Relaxed structures from a DFT study of Bi on S's site in free-standing monolayer 1T-HfS2

They can include metastable forms and reference structures, such as a clean host or a free molecule. Learned potentials proposed many of the starting structures, and made any amorphous part.

A slab (BiHf36S71, charge +1), relaxed in HSE06:
108
Lattice="21.8967 0 0 -10.9484 18.9631 0 0 0 19" pbc="T T F"
S -0.063 4.235 7.632
S 1.801 0.987 7.683
S 3.786 4.229 7.715
S 1.851 7.417 7.684
S 20.119 1.045 7.831
S 18.165 4.236 7.787
S -1.878 7.397 7.752
S 5.55 7.383 7.826
S -3.681 10.541 7.808
S -0.004 10.572 7.753
S 3.691 10.567 7.781
S 12.778 13.611 7.824
S -5.479 13.683 7.826
S -1.831 13.725 7.82
S 1.841 13.735 7.821
S 5.504 13.715 7.846
S -7.29 16.797 7.766
S 10.951 16.761 7.795
S 5.466 1.098 7.903
S 12.773 1.076 7.948
S 16.433 1.075 7.916
S 9.135 7.336 7.941
S 12.764 7.334 7.945
S 16.394 7.351 7.877
S 7.339 10.53 7.862
S 10.953 10.488 7.891
S 14.586 10.489 7.868
S 9.132 13.674 7.859
S -3.648 16.884 7.864
S 0.004 16.895 7.883
S 3.666 16.884 7.88
S 7.32 16.859 7.86
S 9.116 1.086 7.958
S 7.295 4.192 7.965
S 10.93 4.196 7.99
S 14.596 4.196 7.956
Hf 1.843 3.234 8.848
Hf 19.974 3.254 9.045
Hf 0.022 6.379 9.111
Hf 3.64 6.362 9.16
Hf -1.814 9.506 9.181
Hf 1.837 9.517 9.154
Hf 5.477 9.491 9.248
Hf 0.006 12.661 9.223
Hf 3.661 12.657 9.247
Hf 12.77 15.75 9.216
Hf -7.323 18.877 9.152
Hf 10.978 18.871 9.159
Hf 5.484 3.198 9.34
Hf -3.648 6.379 9.277
Hf -5.479 9.494 9.287
Hf 9.128 9.476 9.339
Hf 12.778 9.464 9.344
Hf -3.643 12.637 9.25
Hf 7.305 12.631 9.293
Hf 10.956 12.609 9.296
Hf 14.598 12.629 9.277
Hf -5.47 15.768 9.267
Hf -1.824 15.805 9.283
Hf 1.831 15.809 9.294
Hf 5.489 15.801 9.295
Hf 9.135 15.762 9.298
Hf -3.669 18.948 9.337
Hf 7.327 18.943 9.288
Hf 3.66 18.953 9.338
Hf 9.121 3.151 9.444
Hf 12.764 3.158 9.407
Hf 16.398 3.154 9.381
Hf 7.295 6.342 9.372
Hf 10.947 6.317 9.412
Hf 14.602 6.321 9.377
Hf -0.004 18.958 9.361
S 1.806 5.27 10.469
S 3.27 2.067 10.644
S -1.743 5.23 10.576
S 0.021 8.422 10.582
S 3.617 8.431 10.621
S 1.824 11.574 10.64
S -9.067 17.82 10.63
S 18.412 2.15 10.681
S 5.379 5.288 10.722
S -3.596 8.44 10.687
S -5.449 11.583 10.707
S -1.805 11.578 10.653
S 5.461 11.587 10.696
S 9.123 11.589 10.745
S 12.787 11.588 10.741
S -7.292 14.724 10.689
S -3.653 14.737 10.7
S 0.002 14.734 10.7
S 3.66 14.742 10.711
S 7.312 14.745 10.73
S 10.973 14.732 10.707
S -5.544 17.9 10.685
S 5.523 17.912 10.742
S 9.184 17.924 10.686
S 7.211 2.097 10.805
S 10.948 2.085 10.84
S 14.636 2.091 10.812
S 9.094 5.278 10.835
S 12.791 5.266 10.83
S 16.485 5.28 10.761
S 7.261 8.45 10.757
S 10.948 8.441 10.798
S 14.629 8.439 10.771
S -1.848 17.89 10.761
S 1.84 17.893 10.765
Bi 0.597 2.006 11.368

A slab (BiHf36S71, net moment 1 μB), relaxed in HSE06:
108
Lattice="21.8967 0 0 -10.9484 18.9631 0 0 0 19" pbc="T T F"
S 5.483 1.048 7.691
S 16.416 1.048 7.692
S 1.827 1.053 7.712
S 9.129 1.054 7.69
S 12.77 1.053 7.691
S 20.076 1.058 7.719
S -0.001 4.184 7.734
S 3.681 4.232 7.712
S 7.314 4.226 7.706
S 10.946 4.228 7.705
S 14.578 4.226 7.701
S 18.208 4.236 7.704
S -1.83 7.367 7.72
S 1.832 7.363 7.731
S 5.471 7.379 7.739
S 9.121 7.389 7.729
S 12.767 7.389 7.724
S 16.417 7.384 7.724
S -3.652 10.528 7.724
S 0.003 10.524 7.722
S 3.654 10.527 7.734
S 7.299 10.54 7.746
S 10.945 10.548 7.745
S 14.592 10.54 7.735
S -5.477 13.686 7.721
S -1.824 13.682 7.711
S 1.83 13.682 7.716
S 5.48 13.688 7.732
S 12.769 13.702 7.745
S -7.301 16.848 7.72
S -3.646 16.845 7.699
S 0.003 16.847 7.698
S 3.652 16.845 7.705
S 7.307 16.85 7.731
S 10.948 16.853 7.739
S 9.125 13.707 7.754
Hf 14.588 0 9.126
Hf 1.873 3.156 9.102
Hf 5.488 3.153 9.135
Hf 9.126 3.16 9.132
Hf 12.769 3.161 9.131
Hf 16.406 3.159 9.13
Hf 20.018 3.167 9.103
Hf -0.004 6.316 9.145
Hf 14.588 6.323 9.148
Hf 0.001 12.636 9.148
Hf -5.467 15.799 9.141
Hf -1.821 15.797 9.133
Hf 1.824 15.798 9.137
Hf -10.941 18.959 9.113
Hf -7.272 18.961 9.149
Hf -3.637 18.96 9.122
Hf 0.001 18.961 9.126
Hf 18.225 0.006 9.15
Hf 3.658 6.315 9.179
Hf 7.305 6.32 9.158
Hf 10.947 6.322 9.153
Hf 18.234 6.319 9.162
Hf -1.826 9.476 9.154
Hf 1.824 9.475 9.161
Hf 5.475 9.479 9.177
Hf 9.124 9.486 9.177
Hf 12.771 9.487 9.171
Hf 16.42 9.481 9.164
Hf -7.299 12.645 9.168
Hf -3.648 12.638 9.153
Hf 3.649 12.638 9.162
Hf 7.3 12.646 9.179
Hf 10.949 12.649 9.184
Hf -9.115 15.811 9.179
Hf 5.471 15.803 9.151
Hf 9.12 15.814 9.191
S 3.697 2.092 10.564
S 7.316 2.096 10.564
S 10.948 2.1 10.562
S 14.581 2.101 10.563
S 18.196 2.099 10.565
S 1.811 5.241 10.587
S -1.827 5.262 10.58
S 5.484 5.253 10.59
S 9.127 5.259 10.583
S 12.77 5.261 10.579
S 16.409 5.26 10.58
S -3.65 8.427 10.593
S -0.003 8.416 10.587
S 3.645 8.423 10.605
S 7.3 8.422 10.604
S 10.949 8.424 10.6
S 14.596 8.424 10.595
S -5.469 11.591 10.594
S -1.822 11.584 10.585
S 1.82 11.584 10.59
S 5.469 11.591 10.605
S 9.123 11.593 10.614
S 12.777 11.593 10.608
S -3.642 14.75 10.576
S 0 14.748 10.573
S -7.284 14.757 10.596
S 3.643 14.752 10.583
S 7.288 14.76 10.607
S 10.953 14.764 10.614
S -9.114 17.934 10.582
S -5.454 17.907 10.572
S -1.82 17.907 10.561
S 1.821 17.908 10.563
S 5.458 17.914 10.576
S 9.127 17.948 10.589
Bi -0.015 2.19 11.31

A slab (BiHf36S71, net moment 1 μB), relaxed in HSE06:
108
Lattice="21.8967 0 0 -10.9484 18.9631 0 0 0 19" pbc="T T F"
S 1.805 1.061 7.728
S 5.472 1.068 7.747
S 16.424 1.068 7.746
S 20.087 1.057 7.724
S 0.001 4.222 7.702
S 3.675 4.226 7.726
S 18.233 4.22 7.735
S -1.832 7.384 7.706
S 1.83 7.386 7.695
S 5.492 7.376 7.729
S 16.413 7.371 7.743
S -3.661 10.54 7.715
S -0.002 10.548 7.697
S 3.66 10.541 7.703
S 7.31 10.522 7.726
S 10.953 10.514 7.739
S 14.593 10.523 7.738
S -5.479 13.695 7.72
S -1.831 13.708 7.714
S 1.826 13.708 7.708
S 5.478 13.694 7.707
S 9.122 13.668 7.711
S 12.779 13.672 7.72
S 10.949 16.801 7.699
S -7.3 16.854 7.711
S -3.651 16.868 7.729
S -0.003 16.873 7.732
S 3.647 16.868 7.721
S 7.296 16.854 7.701
S 9.123 1.066 7.759
S 12.772 1.067 7.758
S 7.298 4.207 7.769
S 10.95 4.211 7.777
S 14.605 4.207 7.773
S 9.131 7.36 7.759
S 12.774 7.36 7.765
Hf -1.826 3.187 9.101
Hf 1.832 3.198 9.098
Hf 0.005 6.352 9.147
Hf -1.826 9.494 9.131
Hf 1.829 9.495 9.124
Hf 3.652 12.645 9.139
Hf 7.301 12.638 9.148
Hf 0 12.651 9.136
Hf 5.476 15.796 9.139
Hf 9.123 15.789 9.138
Hf 12.77 15.789 9.15
Hf 10.942 18.909 9.098
Hf 7.293 0.001 9.175
Hf 10.948 0.002 9.185
Hf 14.602 -0.001 9.17
Hf 5.468 3.164 9.203
Hf 9.121 3.162 9.208
Hf 12.777 3.161 9.209
Hf 16.43 3.158 9.207
Hf -3.637 6.332 9.166
Hf 3.643 6.335 9.15
Hf 7.296 6.323 9.188
Hf 10.95 6.319 9.208
Hf 14.605 6.321 9.197
Hf -5.473 9.482 9.166
Hf 5.475 9.482 9.152
Hf 9.123 9.477 9.177
Hf 12.776 9.477 9.184
Hf -3.652 12.646 9.151
Hf 10.948 12.63 9.154
Hf 14.596 12.639 9.161
Hf -5.478 15.8 9.151
Hf -1.827 15.807 9.157
Hf 1.825 15.806 9.151
Hf 7.302 18.943 9.153
Hf -7.305 18.95 9.151
S 3.596 2.103 10.593
S 7.285 2.1 10.629
S 10.949 2.1 10.634
S 14.612 2.095 10.629
S 18.304 2.098 10.594
S -1.807 5.286 10.571
S 1.82 5.304 10.565
S 5.456 5.279 10.611
S 9.116 5.27 10.635
S 12.781 5.268 10.639
S 16.444 5.273 10.62
S -3.635 8.442 10.589
S 0.004 8.45 10.568
S 3.641 8.446 10.576
S 7.29 8.436 10.608
S 10.948 8.434 10.624
S 14.608 8.434 10.618
S -5.467 11.592 10.592
S -1.82 11.594 10.573
S 1.823 11.594 10.566
S 5.468 11.593 10.579
S 9.121 11.591 10.595
S 12.773 11.591 10.601
S -7.297 14.744 10.588
S 0.001 14.749 10.582
S 3.652 14.749 10.576
S 7.293 14.74 10.576
S 10.945 14.74 10.581
S -3.652 14.751 10.586
S -9.114 17.887 10.573
S -5.487 17.905 10.592
S -1.831 17.904 10.605
S 1.83 17.902 10.602
S 5.483 17.898 10.588
S 9.103 17.873 10.568
Bi 0.026 2.033 11.305

A slab (BiHf36S71, charge -1), relaxed in HSE06:
108
Lattice="21.8967 0 0 -10.9484 18.9631 0 0 0 19" pbc="T T F"
S 9.118 7.374 7.649
S 12.774 7.374 7.647
S 10.946 10.54 7.649
S 5.452 1.047 7.707
S 9.116 1.05 7.662
S 12.777 1.049 7.661
S 16.441 1.046 7.705
S 7.29 4.208 7.672
S 10.946 4.211 7.654
S 14.603 4.207 7.669
S -1.808 7.362 7.705
S 1.806 7.363 7.707
S 5.462 7.374 7.673
S 16.431 7.374 7.668
S -3.644 10.534 7.66
S -0.001 10.53 7.671
S 3.641 10.534 7.664
S 7.293 10.539 7.657
S 14.599 10.539 7.653
S -5.474 13.705 7.661
S -1.826 13.697 7.655
S 1.823 13.697 7.656
S 5.471 13.704 7.664
S 9.118 13.706 7.672
S 12.774 13.707 7.671
S -7.304 16.879 7.706
S -3.657 16.861 7.67
S -0.002 16.857 7.655
S 3.653 16.86 7.67
S 7.3 16.879 7.707
S 1.797 1.07 7.831
S 20.096 1.07 7.83
S -0.001 4.186 7.831
S 3.618 4.198 7.755
S 18.275 4.198 7.752
S 10.946 16.892 7.755
Hf 7.293 0.006 9.113
Hf 10.946 0.005 9.093
Hf 14.599 0.006 9.112
Hf 5.45 3.16 9.133
Hf 9.114 3.162 9.092
Hf 12.779 3.162 9.09
Hf 16.442 3.161 9.129
Hf -3.639 6.304 9.129
Hf 3.637 6.305 9.134
Hf 7.292 6.319 9.089
Hf 10.947 6.32 9.077
Hf 14.601 6.319 9.085
Hf -5.472 9.476 9.09
Hf -1.829 9.477 9.112
Hf 1.825 9.478 9.114
Hf 5.469 9.477 9.095
Hf 9.12 9.484 9.079
Hf 12.774 9.485 9.077
Hf -3.654 12.642 9.092
Hf -0.002 12.641 9.09
Hf 3.65 12.642 9.095
Hf 10.946 12.65 9.088
Hf -7.305 12.65 9.092
Hf 7.301 12.65 9.094
Hf -9.136 15.823 9.132
Hf -5.482 15.805 9.112
Hf -1.828 15.805 9.089
Hf 1.825 15.805 9.089
Hf 5.478 15.805 9.114
Hf 9.131 15.824 9.133
Hf 3.643 0.004 9.194
Hf 18.249 0.004 9.193
Hf -0.002 6.318 9.194
Hf -0.002 0.022 9.298
Hf -1.809 3.152 9.297
Hf 1.805 3.153 9.298
S 7.325 2.106 10.545
S 10.947 2.107 10.522
S 14.568 2.106 10.543
S 9.129 5.273 10.521
S 12.766 5.274 10.519
S 7.305 8.432 10.522
S 10.947 8.429 10.51
S 14.589 8.432 10.518
S -3.664 8.454 10.542
S 3.659 8.454 10.546
S -5.475 11.59 10.521
S -1.827 11.602 10.529
S 1.822 11.603 10.531
S 5.471 11.591 10.525
S 9.123 11.582 10.522
S 12.771 11.582 10.52
S -7.285 14.727 10.544
S -3.641 14.744 10.53
S 3.636 14.745 10.531
S 7.281 14.728 10.546
S -0.002 14.751 10.522
S -1.816 17.905 10.53
S 1.812 17.905 10.53
S 3.736 2.088 10.636
S 18.157 2.089 10.634
S 5.496 5.282 10.555
S 16.397 5.282 10.551
S -1.855 5.355 10.634
S 1.849 5.355 10.636
S -0.003 8.474 10.571
S 10.947 14.723 10.555
S -9.064 17.845 10.636
S 9.06 17.845 10.636
S -5.438 17.889 10.571
S 5.434 17.89 10.571
Bi -0.003 2.109 11.353

A slab (BiHf36S71, charge +2, net moment 1 μB), relaxed in rev-vdW-DF2:
108
Lattice="21.7761 0 0 -10.888 18.8586 0 0 0 19" pbc="T T F"
S 1.825 0.994 7.606
S -0.063 4.219 7.634
S 19.957 1.055 7.749
S 3.815 4.271 7.703
S 18.001 4.26 7.823
S 1.86 7.375 7.807
S 10.884 16.605 7.776
S -7.257 16.661 7.805
S 5.481 1.102 7.88
S 16.3 1.087 7.947
S -1.891 7.363 7.863
S -0.005 10.498 7.894
S 3.677 10.492 7.939
S -1.822 13.624 7.938
S 1.831 13.635 7.946
S 7.269 16.731 7.907
S -3.618 16.769 7.921
S 9.091 1.097 8.016
S 12.697 1.089 8.03
S 7.312 4.221 8.027
S 16.284 7.329 8.03
S 5.526 7.357 7.973
S 14.492 10.434 8.047
S -3.675 10.469 7.962
S 7.304 10.464 8.037
S 12.696 13.529 7.968
S -5.461 13.579 7.951
S 5.475 13.611 7.974
S 9.086 13.577 7.996
S 0.009 16.791 7.968
S 3.634 16.778 7.959
S 10.883 4.209 8.109
S 14.49 4.21 8.066
S 9.098 7.324 8.108
S 12.689 7.32 8.122
S 10.893 10.438 8.083
Hf 1.901 3.224 8.757
Hf 19.815 3.239 9.002
Hf 10.897 18.728 8.969
Hf -7.24 18.775 9.1
Hf 0.007 6.33 9.173
Hf 5.5 3.189 9.34
Hf 3.641 6.332 9.3
Hf -1.805 9.448 9.339
Hf 1.818 9.455 9.314
Hf 12.712 15.652 9.317
Hf 7.257 18.846 9.28
Hf -3.644 6.344 9.418
Hf 5.447 9.444 9.437
Hf -3.62 12.566 9.398
Hf 0.005 12.584 9.372
Hf 3.632 12.583 9.402
Hf -5.423 15.684 9.351
Hf -1.808 15.714 9.383
Hf 1.817 15.716 9.409
Hf 5.442 15.716 9.39
Hf 9.06 15.676 9.392
Hf -3.624 18.844 9.377
Hf 3.628 18.848 9.419
Hf 0.001 18.851 9.449
Hf 9.088 3.136 9.549
Hf 12.691 3.144 9.534
Hf 16.287 3.136 9.465
Hf 7.271 6.317 9.533
Hf -5.452 9.443 9.478
Hf 9.081 9.431 9.549
Hf 10.889 12.546 9.492
Hf 7.256 12.563 9.462
Hf 14.523 12.557 9.455
Hf 10.891 6.289 9.596
Hf 14.514 6.291 9.556
Hf 12.705 9.42 9.561
S 1.767 5.099 10.53
S 3.323 2.068 10.6
S -1.714 5.118 10.642
S -9.091 17.878 10.611
S 18.332 2.125 10.698
S 0.018 8.313 10.726
S -5.542 17.843 10.723
S 9.199 17.923 10.667
S 5.345 5.204 10.83
S 3.582 8.343 10.801
S -1.797 11.509 10.822
S 1.807 11.499 10.812
S -7.265 14.711 10.822
S -3.643 14.683 10.829
S -0.005 14.663 10.839
S 10.912 14.725 10.839
S 5.52 17.839 10.814
S 7.154 2.078 10.865
S 14.567 2.067 10.926
S 16.407 5.22 10.908
S -3.566 8.37 10.866
S -5.416 11.54 10.897
S 5.424 11.532 10.887
S 3.644 14.678 10.851
S 7.278 14.711 10.866
S -1.853 17.803 10.855
S 1.832 17.802 10.877
S 10.882 2.06 10.964
S 9.036 5.225 11
S 12.722 5.218 11.011
S 7.213 8.391 10.959
S 10.885 8.393 11.02
S 14.555 8.39 10.982
S 9.065 11.553 10.953
S 12.719 11.556 10.951
Bi 0.7 1.974 11.394

A slab (BiHf36S71, charge +1, net moment 2 μB), relaxed in rev-vdW-DF2:
108
Lattice="21.7761 0 0 -10.888 18.8586 0 0 0 19" pbc="T T F"
S 1.828 1.04 7.669
S 19.949 1.04 7.669
S 0.001 4.206 7.669
S 3.725 4.246 7.747
S 18.052 4.246 7.745
S 10.889 16.653 7.744
S 5.478 1.07 7.799
S 16.299 1.07 7.797
S -1.85 7.352 7.799
S 1.851 7.351 7.8
S 0.001 10.482 7.833
S -7.26 16.723 7.798
S 7.262 16.723 7.797
S -3.624 16.76 7.832
S 3.625 16.76 7.831
S 9.085 1.07 7.865
S 12.691 1.07 7.865
S 7.283 4.209 7.887
S 10.888 4.211 7.914
S 14.493 4.209 7.885
S 5.472 7.345 7.887
S 9.083 7.339 7.937
S 12.693 7.339 7.936
S 16.304 7.345 7.885
S -3.655 10.475 7.865
S 3.656 10.475 7.866
S 7.277 10.466 7.915
S 10.888 10.465 7.936
S 14.5 10.466 7.914
S -5.458 13.598 7.865
S -1.821 13.616 7.851
S 1.822 13.616 7.851
S 5.458 13.598 7.865
S 9.078 13.588 7.885
S 12.699 13.588 7.884
S 0 16.77 7.85
Hf 1.887 3.186 8.98
Hf 19.888 3.185 8.981
Hf 10.891 18.773 8.983
Hf 0.002 6.315 9.181
Hf -7.234 18.845 9.181
Hf 7.237 18.847 9.178
Hf 5.467 3.137 9.297
Hf 9.079 3.145 9.347
Hf 12.697 3.144 9.348
Hf 16.307 3.14 9.294
Hf -3.637 6.308 9.295
Hf 3.64 6.309 9.297
Hf -1.815 9.439 9.273
Hf 1.815 9.439 9.274
Hf 5.45 9.434 9.349
Hf 16.328 9.433 9.348
Hf -7.257 12.566 9.348
Hf -3.628 12.573 9.312
Hf 0 12.576 9.293
Hf 3.628 12.573 9.312
Hf 7.258 12.567 9.347
Hf -9.059 15.694 9.292
Hf -5.435 15.71 9.272
Hf -1.811 15.713 9.293
Hf 1.812 15.713 9.292
Hf 5.436 15.71 9.273
Hf 9.059 15.698 9.292
Hf -3.619 18.853 9.274
Hf 0.001 18.857 9.311
Hf 3.621 18.853 9.273
Hf 7.266 6.289 9.367
Hf 10.889 6.288 9.394
Hf 14.511 6.29 9.366
Hf 9.076 9.428 9.394
Hf 12.701 9.428 9.394
Hf 10.888 12.564 9.366
S 3.529 2.095 10.612
S 18.248 2.096 10.61
S -1.765 5.15 10.611
S 1.764 5.15 10.612
S -9.125 17.897 10.61
S 9.125 17.897 10.61
S 0 8.338 10.694
S -1.806 11.512 10.743
S 1.807 11.513 10.743
S -3.635 14.681 10.743
S 0.001 14.668 10.744
S 3.636 14.681 10.743
S -5.481 17.832 10.694
S -1.828 17.81 10.743
S 1.83 17.81 10.743
S 5.483 17.833 10.692
S 7.229 2.077 10.757
S 10.889 2.079 10.786
S 14.549 2.078 10.755
S 5.406 5.216 10.759
S 9.062 5.223 10.82
S 12.716 5.223 10.82
S 16.37 5.216 10.757
S -3.599 8.363 10.756
S 3.599 8.364 10.757
S 7.241 8.378 10.821
S 10.889 8.381 10.845
S 14.536 8.378 10.82
S -5.43 11.532 10.787
S 5.431 11.533 10.787
S 9.067 11.542 10.82
S 12.709 11.542 10.819
S -7.259 14.703 10.755
S 7.26 14.703 10.755
S 10.889 14.712 10.756
Bi 0.002 2.098 11.331

A slab (BiHf36S71, net moment 1 μB), relaxed in rev-vdW-DF2:
108
Lattice="21.7761 0 0 -10.888 18.8586 0 0 0 19" pbc="T T F"
S 1.832 1.038 7.696
S 19.962 1.048 7.704
S 5.466 1.051 7.731
S 16.318 1.052 7.728
S 0 4.189 7.705
S 3.664 4.218 7.749
S 18.082 4.229 7.709
S -1.825 7.343 7.729
S -7.252 16.743 7.733
S 10.882 16.72 7.749
S -3.62 16.758 7.738
S 9.084 1.057 7.752
S 12.7 1.054 7.753
S 7.266 4.204 7.779
S 10.879 4.207 7.779
S 14.49 4.201 7.753
S 1.836 7.333 7.772
S 5.438 7.337 7.814
S 9.062 7.346 7.81
S 12.683 7.346 7.784
S 16.311 7.353 7.754
S -3.636 10.476 7.754
S 0.009 10.474 7.76
S 3.644 10.472 7.798
S 7.256 10.479 7.824
S 10.872 10.482 7.811
S 14.499 10.478 7.78
S -5.447 13.606 7.753
S -1.81 13.612 7.751
S 1.829 13.612 7.769
S 5.456 13.61 7.798
S 9.068 13.625 7.815
S 12.695 13.608 7.782
S 7.27 16.746 7.773
S 0.01 16.763 7.751
S 3.636 16.758 7.759
Hf 1.845 3.137 9.085
Hf 19.916 3.168 9.063
Hf -10.869 18.836 9.084
Hf 10.889 0.002 9.205
Hf 14.511 0.006 9.196
Hf 18.125 0.011 9.178
Hf 5.444 3.127 9.213
Hf 9.071 3.144 9.221
Hf 12.705 3.148 9.212
Hf 16.327 3.149 9.194
Hf -0.02 6.299 9.177
Hf 10.883 6.286 9.243
Hf 14.508 6.292 9.207
Hf 18.138 6.287 9.195
Hf -1.822 9.432 9.196
Hf 1.811 9.427 9.221
Hf 12.701 9.434 9.244
Hf 16.329 9.425 9.213
Hf -7.26 12.575 9.223
Hf -3.63 12.57 9.206
Hf 0.001 12.571 9.207
Hf 3.629 12.573 9.241
Hf -9.059 15.724 9.216
Hf -5.436 15.708 9.184
Hf -1.809 15.712 9.191
Hf 1.816 15.715 9.206
Hf 5.444 15.72 9.22
Hf -7.228 18.842 9.185
Hf -3.618 18.856 9.183
Hf 3.624 6.281 9.26
Hf 7.256 6.281 9.253
Hf 5.444 9.426 9.27
Hf 9.073 9.43 9.275
Hf 7.261 12.575 9.271
Hf 10.892 12.578 9.255
Hf 9.075 15.724 9.261
S 3.62 2.071 10.611
S 18.142 2.095 10.605
S -1.815 5.242 10.606
S 1.763 5.175 10.635
S 16.332 5.238 10.648
S -0.014 8.368 10.649
S -3.624 14.67 10.644
S -9.058 17.835 10.611
S -5.432 17.805 10.635
S -1.814 17.806 10.643
S 5.448 17.83 10.649
S 9.103 17.889 10.635
S 7.26 2.077 10.657
S 10.889 2.087 10.66
S 14.516 2.095 10.651
S 5.434 5.214 10.687
S 9.072 5.226 10.691
S 12.709 5.236 10.673
S -3.629 8.383 10.652
S 3.606 8.372 10.7
S 7.253 8.373 10.715
S 10.893 8.378 10.703
S 14.523 8.378 10.674
S -5.436 11.528 10.661
S -1.814 11.52 10.652
S 1.803 11.522 10.672
S 5.434 11.531 10.709
S 9.078 11.534 10.716
S 12.713 11.532 10.693
S -7.242 14.677 10.659
S -0.001 14.669 10.652
S 3.626 14.679 10.672
S 7.255 14.693 10.7
S 10.904 14.69 10.689
S 1.819 17.813 10.652
Bi -0.069 2.138 11.304

A slab (BiHf36S71, charge -1), relaxed in rev-vdW-DF2:
108
Lattice="21.7761 0 0 -10.888 18.8586 0 0 0 19" pbc="T T F"
S 5.432 1.04 7.704
S 9.071 1.041 7.678
S 12.706 1.041 7.679
S 16.343 1.04 7.706
S 3.611 4.18 7.738
S 7.254 4.181 7.679
S 10.889 4.186 7.67
S 14.523 4.181 7.68
S 18.165 4.18 7.739
S -1.803 7.327 7.706
S 1.802 7.327 7.706
S 5.432 7.334 7.68
S 9.07 7.332 7.659
S 12.706 7.332 7.659
S 16.343 7.334 7.681
S -3.622 10.477 7.68
S 0 10.475 7.688
S 3.623 10.478 7.68
S 7.254 10.48 7.671
S 10.888 10.481 7.66
S 14.522 10.48 7.671
S -5.439 13.625 7.68
S -1.814 13.619 7.68
S 1.815 13.62 7.681
S 5.439 13.626 7.681
S 9.067 13.628 7.681
S 12.709 13.628 7.68
S -7.258 16.777 7.705
S -3.631 16.764 7.687
S 0 16.762 7.68
S 3.631 16.764 7.689
S 7.258 16.776 7.706
S 10.888 16.784 7.738
S 1.798 1.056 7.788
S 19.978 1.057 7.788
S 0 4.172 7.789
Hf 7.256 0.004 9.141
Hf 10.889 0.003 9.133
Hf 14.521 0.004 9.142
Hf 9.063 3.143 9.121
Hf 12.711 3.143 9.123
Hf 7.253 6.282 9.11
Hf 10.888 6.283 9.105
Hf 14.523 6.284 9.111
Hf -5.44 9.421 9.123
Hf -1.817 9.423 9.141
Hf 1.818 9.423 9.14
Hf 5.44 9.421 9.124
Hf 9.07 9.431 9.106
Hf 12.705 9.431 9.106
Hf -7.263 12.581 9.125
Hf -3.632 12.57 9.134
Hf 0 12.57 9.131
Hf 3.632 12.57 9.135
Hf 7.264 12.582 9.124
Hf 10.887 12.58 9.112
Hf -9.083 15.737 9.149
Hf -5.45 15.715 9.14
Hf -1.816 15.716 9.129
Hf 1.817 15.716 9.131
Hf 5.451 15.716 9.143
Hf 3.629 0.001 9.196
Hf 18.148 0.001 9.194
Hf -1.805 3.136 9.249
Hf 1.801 3.136 9.249
Hf 5.419 3.139 9.15
Hf 16.353 3.141 9.152
Hf -3.615 6.268 9.153
Hf 0.001 6.286 9.196
Hf 3.617 6.266 9.153
Hf 9.085 15.739 9.151
Hf 0.002 0.016 9.253
S 3.694 2.075 10.649
S 7.28 2.094 10.587
S 10.888 2.098 10.571
S 14.497 2.095 10.589
S 18.084 2.075 10.649
S 5.462 5.248 10.59
S 9.076 5.244 10.563
S 12.699 5.245 10.564
S 16.314 5.248 10.591
S -1.828 5.302 10.649
S 1.827 5.302 10.649
S -3.639 8.4 10.589
S 0 8.415 10.608
S 3.639 8.4 10.589
S 7.266 8.381 10.564
S 10.888 8.381 10.554
S 14.51 8.381 10.564
S -5.446 11.523 10.572
S -1.815 11.532 10.583
S 1.815 11.532 10.583
S 5.446 11.523 10.573
S 9.077 11.518 10.565
S 12.699 11.518 10.565
S 10.889 14.648 10.591
S -7.247 14.651 10.588
S -3.623 14.664 10.582
S -0.001 14.668 10.579
S 3.622 14.664 10.584
S 7.248 14.65 10.589
S -9.024 17.766 10.648
S -5.415 17.794 10.607
S -1.808 17.807 10.582
S 1.807 17.807 10.583
S 5.416 17.795 10.608
S 9.023 17.767 10.649
Bi 0 2.096 11.341
